Relaxed surfaces of TmZrNi8As4 (Cmmm)

Miller indices refer to the conventional cell with roughly a = 10.0 Å, b = 10.0 Å, c = 3.7 Å. A slab's termination, or an adsorbate's site, needn't be the most stable one. Unless it was free, the lattice is the bulk crystal's, which may come from another functional.

A (131) slab (12 As, 24 Ni, 3 Tm and 3 Zr atoms), relaxed in RPBE:
42
Lattice="8.1519 0 0 3.6011 9.8282 0 0 0 21.8849" pbc="T T F"
As 4.656 5.428 7.659
Ni 3.597 3.291 7.784
As 8.819 4.909 7.855
Ni 2.141 0.681 8.353
Ni 6.842 6.154 8.387
As 4.357 1.169 8.528
Tm 6.417 3.226 8.527
Ni 9.161 7.081 8.709
Ni 7.337 8.689 8.668
Zr 4.352 7.958 8.778
As 8.116 0.894 8.905
Ni 9.743 9.507 8.883
Ni 1.297 2.991 9.123
Ni 2.716 5.174 9.144
Ni 5.099 5.411 10.122
Ni 3.793 3.019 10.192
As 6.473 7.406 10.42
As 10.609 7.109 10.538
Zr 2.351 0.358 10.942
Ni 5.297 1.102 10.869
Tm 8.228 5.272 10.942
Ni 8.616 8.433 10.902
Ni 7.84 2.11 10.983
Ni 11.159 9.442 11.016
As 5.846 3.434 11.346
As 1.83 3.138 11.465
Ni 4.51 7.525 11.693
Ni 3.204 5.133 11.763
Ni 5.587 5.37 12.741
Ni 7.006 7.553 12.762
Ni 6.712 1.037 13.002
As 8.34 9.65 12.98
Zr 3.951 2.585 13.107
Ni 0.966 1.855 13.217
Ni 7.294 3.462 13.176
Tm 10.038 7.317 13.358
As 3.946 9.374 13.357
Ni 2.561 0.035 13.532
Ni 9.613 4.389 13.498
As 7.637 5.635 14.03
Ni 4.707 7.252 14.101
As 3.647 5.115 14.226

A (131) slab with H added as an adsorbate (12 As, 1 H, 24 Ni, 3 Tm and 3 Zr atoms), relaxed in RPBE with the first 23 atoms held:
43
Lattice="8.1519 0 0 3.6011 9.8282 0 0 0 21.8849" pbc="T T F"
As 4.656 5.428 6.409
Ni 3.597 3.291 6.534
As 8.819 4.909 6.605
Ni 2.141 0.681 7.103
Ni 6.842 6.154 7.137
As 4.357 1.169 7.278
Tm 6.417 3.226 7.277
Ni 7.337 8.689 7.418
Ni 9.161 7.081 7.459
Zr 4.352 7.958 7.528
Ni 9.743 9.507 7.633
As 8.116 0.894 7.655
Ni 1.297 2.991 7.873
Ni 2.716 5.174 7.894
Ni 3.793 3.019 8.942
Ni 5.099 5.411 8.872
As 6.473 7.406 9.17
As 10.609 7.109 9.288
Ni 5.297 1.102 9.619
Zr 2.351 0.358 9.692
Tm 8.228 5.272 9.692
Ni 8.616 8.433 9.652
Ni 11.159 9.442 9.766
Ni 7.876 2.104 9.764
As 5.855 3.425 10.09
As 1.835 3.133 10.235
Ni 4.502 7.514 10.433
Ni 3.201 5.13 10.507
Ni 5.584 5.371 11.479
Ni 6.975 7.608 11.514
As 8.328 9.673 11.712
Ni 6.716 1.043 11.753
Zr 3.951 2.616 11.881
Ni 7.295 3.482 11.924
Ni 0.977 1.88 12.063
Tm 10.023 7.341 12.099
As 3.954 9.375 12.059
Ni 9.6 4.444 12.248
Ni 2.572 0.041 12.401
As 7.616 5.669 12.774
Ni 4.734 7.286 12.851
H 2.339 1.592 12.986
As 3.648 5.162 12.964

A (131) slab with H added as an adsorbate (12 As, 1 H, 24 Ni, 3 Tm and 3 Zr atoms), relaxed in RPBE with the first 23 atoms held:
43
Lattice="8.1519 0 0 3.6011 9.8282 0 0 0 21.8849" pbc="T T F"
As 4.656 5.428 6.409
Ni 3.597 3.291 6.534
As 8.819 4.909 6.605
Ni 2.141 0.681 7.103
Ni 6.842 6.154 7.137
As 4.357 1.169 7.278
Tm 6.417 3.226 7.277
Ni 7.337 8.689 7.418
Ni 9.161 7.081 7.459
Zr 4.352 7.958 7.528
Ni 9.743 9.507 7.633
As 8.116 0.894 7.655
Ni 1.297 2.991 7.873
Ni 2.716 5.174 7.894
Ni 3.793 3.019 8.942
Ni 5.099 5.411 8.872
As 6.473 7.406 9.17
As 10.609 7.109 9.288
Ni 5.297 1.102 9.619
Zr 2.351 0.358 9.692
Tm 8.228 5.272 9.692
Ni 8.616 8.433 9.652
Ni 11.159 9.442 9.766
Ni 7.836 2.107 9.724
As 5.855 3.429 10.098
As 1.821 3.122 10.234
Ni 4.509 7.501 10.433
Ni 3.201 5.127 10.507
Ni 5.594 5.374 11.469
Ni 6.999 7.592 11.503
As 8.354 9.66 11.721
Ni 6.727 1.031 11.818
Zr 3.956 2.594 11.86
Ni 0.948 1.877 12.037
Ni 7.247 3.503 12.008
As 3.992 9.338 12.047
Tm 10.046 7.328 12.107
Ni 9.608 4.433 12.245
Ni 2.582 0.083 12.282
H 7.564 2.098 12.841
As 7.632 5.691 12.768
Ni 4.73 7.238 12.85
As 3.65 5.12 12.972

A (131) slab with H added as an adsorbate (12 As, 1 H, 24 Ni, 3 Tm and 3 Zr atoms), relaxed in RPBE with the first 23 atoms held:
43
Lattice="8.1519 0 0 3.6011 9.8282 0 0 0 21.8849" pbc="T T F"
As 4.656 5.428 6.409
Ni 3.597 3.291 6.534
As 8.819 4.909 6.605
Ni 2.141 0.681 7.103
Ni 6.842 6.154 7.137
As 4.357 1.169 7.278
Tm 6.417 3.226 7.277
Ni 7.337 8.689 7.418
Ni 9.161 7.081 7.459
Zr 4.352 7.958 7.528
Ni 9.743 9.507 7.633
As 8.116 0.894 7.655
Ni 1.297 2.991 7.873
Ni 2.716 5.174 7.894
Ni 3.793 3.019 8.942
Ni 5.099 5.411 8.872
As 6.473 7.406 9.17
As 10.609 7.109 9.288
Ni 5.297 1.102 9.619
Zr 2.351 0.358 9.692
Tm 8.228 5.272 9.692
Ni 8.616 8.433 9.652
Ni 11.159 9.442 9.766
Ni 7.843 2.115 9.731
As 5.864 3.428 10.112
As 1.833 3.141 10.213
Ni 4.508 7.518 10.441
Ni 3.173 5.135 10.535
Ni 5.59 5.358 11.489
Ni 6.995 7.59 11.488
Ni 6.71 1.035 11.74
As 8.344 9.657 11.727
Zr 3.938 2.59 11.864
Ni 0.98 1.858 12.008
Ni 7.273 3.484 12.004
Tm 10.043 7.331 12.117
As 3.956 9.378 12.093
Ni 2.567 0.045 12.284
Ni 9.613 4.38 12.324
As 7.612 5.721 12.765
Ni 4.725 7.261 12.848
H 8.629 3.107 12.988
As 3.652 5.133 12.983

A (131) slab with H added as an adsorbate (12 As, 1 H, 24 Ni, 3 Tm and 3 Zr atoms), relaxed in RPBE with the first 23 atoms held:
43
Lattice="8.1519 0 0 3.6011 9.8282 0 0 0 21.8849" pbc="T T F"
As 4.656 5.428 6.409
Ni 3.597 3.291 6.534
As 8.819 4.909 6.605
Ni 2.141 0.681 7.103
Ni 6.842 6.154 7.137
As 4.357 1.169 7.278
Tm 6.417 3.226 7.277
Ni 7.337 8.689 7.418
Ni 9.161 7.081 7.459
Zr 4.352 7.958 7.528
Ni 9.743 9.507 7.633
As 8.116 0.894 7.655
Ni 1.297 2.991 7.873
Ni 2.716 5.174 7.894
Ni 3.793 3.019 8.942
Ni 5.099 5.411 8.872
As 6.473 7.406 9.17
As 10.609 7.109 9.288
Ni 5.297 1.102 9.619
Zr 2.351 0.358 9.692
Tm 8.228 5.272 9.692
Ni 8.616 8.433 9.652
Ni 11.159 9.442 9.766
Ni 7.832 2.12 9.731
As 5.842 3.459 10.096
As 1.83 3.138 10.209
Ni 3.192 5.13 10.508
Ni 4.516 7.522 10.47
Ni 5.552 5.404 11.542
Ni 6.984 7.56 11.527
Ni 6.725 1.018 11.747
As 8.362 9.621 11.748
Zr 3.962 2.52 11.832
Ni 7.26 3.459 11.935
Ni 0.954 1.875 11.966
As 4.009 9.39 12.009
Tm 10.026 7.306 12.183
Ni 2.598 0.103 12.291
Ni 9.596 4.375 12.251
As 7.625 5.628 12.776
As 3.641 4.996 12.952
Ni 4.397 7.23 12.982
H 3.312 7.6 14.004

A (131) slab with N added as an adsorbate (12 As, 1 N, 24 Ni, 3 Tm and 3 Zr atoms), relaxed in RPBE with the first 23 atoms held:
43
Lattice="8.1519 0 0 3.6011 9.8282 0 0 0 21.8849" pbc="T T F"
As 4.656 5.428 6.409
Ni 3.597 3.291 6.534
As 8.819 4.909 6.605
Ni 2.141 0.681 7.103
Ni 6.842 6.154 7.137
As 4.357 1.169 7.278
Tm 6.417 3.226 7.277
Ni 7.337 8.689 7.418
Ni 9.161 7.081 7.459
Zr 4.352 7.958 7.528
Ni 9.743 9.507 7.633
As 8.116 0.894 7.655
Ni 1.297 2.991 7.873
Ni 2.716 5.174 7.894
Ni 3.793 3.019 8.942
Ni 5.099 5.411 8.872
As 6.473 7.406 9.17
As 10.609 7.109 9.288
Ni 5.297 1.102 9.619
Zr 2.351 0.358 9.692
Tm 8.228 5.272 9.692
Ni 8.616 8.433 9.652
Ni 11.159 9.442 9.766
Ni 7.9 2.089 9.781
As 5.879 3.417 10.08
As 1.831 3.146 10.213
Ni 4.5 7.505 10.423
Ni 3.207 5.137 10.511
Ni 5.588 5.372 11.456
Ni 6.974 7.63 11.515
As 8.32 9.659 11.667
Ni 6.713 1.033 11.754
Ni 7.29 3.48 11.918
Zr 3.917 2.635 12.019
As 3.953 9.362 12.014
Ni 1.004 1.903 12.13
Tm 10 7.353 12.105
Ni 9.608 4.481 12.239
Ni 2.575 0.058 12.513
As 7.601 5.675 12.768
Ni 4.809 7.337 12.841
As 3.663 5.266 12.954
N 2.51 1.776 13.16

A (131) slab with N added as an adsorbate (12 As, 1 N, 24 Ni, 3 Tm and 3 Zr atoms), relaxed in RPBE with the first 23 atoms held:
43
Lattice="8.1519 0 0 3.6011 9.8282 0 0 0 21.8849" pbc="T T F"
As 4.656 5.428 6.409
Ni 3.597 3.291 6.534
As 8.819 4.909 6.605
Ni 2.141 0.681 7.103
Ni 6.842 6.154 7.137
As 4.357 1.169 7.278
Tm 6.417 3.226 7.277
Ni 7.337 8.689 7.418
Ni 9.161 7.081 7.459
Zr 4.352 7.958 7.528
Ni 9.743 9.507 7.633
As 8.116 0.894 7.655
Ni 1.297 2.991 7.873
Ni 2.716 5.174 7.894
Ni 3.793 3.019 8.942
Ni 5.099 5.411 8.872
As 6.473 7.406 9.17
As 10.609 7.109 9.288
Ni 5.297 1.102 9.619
Zr 2.351 0.358 9.692
Tm 8.228 5.272 9.692
Ni 8.616 8.433 9.652
Ni 11.159 9.442 9.766
Ni 7.86 2.102 9.749
As 5.891 3.432 10.091
As 1.832 3.128 10.239
Ni 4.499 7.461 10.421
Ni 3.188 5.125 10.509
Ni 5.581 5.344 11.469
Ni 6.961 7.646 11.495
As 8.353 9.682 11.703
Zr 3.98 2.627 11.849
Ni 6.76 1.054 11.944
As 4.052 9.265 12.001
Ni 0.982 1.946 12.134
Tm 10.043 7.355 12.105
Ni 7.163 3.513 12.198
Ni 9.578 4.508 12.241
Ni 2.587 0.15 12.299
As 7.602 5.767 12.758
Ni 4.765 7.185 12.861
As 3.617 5.124 12.983
N 7.656 2.09 13.115
